Relaxed surfaces of PbAl2O4 (Ama2)

Miller indices refer to the conventional cell with roughly a = 8.5 Å, b = 9.2 Å, c = 5.3 Å. A slab's termination, or an adsorbate's site, needn't be the most stable one. Unless it was free, the lattice is the bulk crystal's, which may come from another functional.

A (100) slab (16 Al, 32 O and 8 Pb atoms), relaxed in r2SCAN+rVV10:
56
Lattice="5.189 0 0 0.073 8.945 0 0 0 31.5745" pbc="T T F"
Pb 2.478 4.289 7.346
O 4.469 3.615 7.487
O 1.674 2.772 8.895
O 4.276 7.073 8.93
Al 5.086 3.028 8.995
O 1.703 6.008 9.261
Al 2.675 7.411 9.271
O 4.3 1.604 9.612
O 2.043 8.892 9.818
Al 2.592 1.602 9.862
Al 0.055 5.998 9.889
O 4.705 4.348 10.135
Pb 0.129 0.144 11.498
O 2.292 2.123 11.533
O 5.155 6.68 11.52
Pb 2.848 4.449 11.604
Al 2.592 1.58 13.19
O 4.591 4.467 13.218
Al 0.091 6.096 13.177
O 2.047 8.889 13.222
O 4.297 1.639 13.554
O 1.765 6.048 13.661
O 1.714 2.787 14.144
Al 5.156 3.052 14.108
O 4.353 7.252 14.145
Al 2.606 7.496 14.141
O 4.718 3.421 15.773
Pb 2.555 4.346 15.796
O 2.16 7.894 15.802
Pb 5.186 8.818 15.778
O 1.722 2.78 17.43
Al 5.164 3.024 17.433
O 4.345 7.26 17.43
Al 2.598 7.524 17.466
O 4.323 1.576 17.914
O 1.739 6.111 18.021
Al 2.649 1.624 18.398
O 4.605 4.416 18.352
Al 5.223 6.053 18.385
O 2.033 8.94 18.356
O 4.923 6.595 20.042
Pb 0.29 8.922 19.97
O 2.524 2.207 20.055
Pb 2.76 4.617 20.076
O 2.147 8.821 21.439
Al 2.613 1.525 21.685
Al 5.223 6.074 21.712
O 4.601 4.419 21.756
O 1.742 6.076 21.962
O 4.261 1.535 22.314
Al 0.044 2.938 22.304
O 1.645 2.6 22.644
Al 2.528 7.501 22.579
O 4.305 7.245 22.679
O 1.911 8.087 24.087
Pb 5.109 8.761 24.228
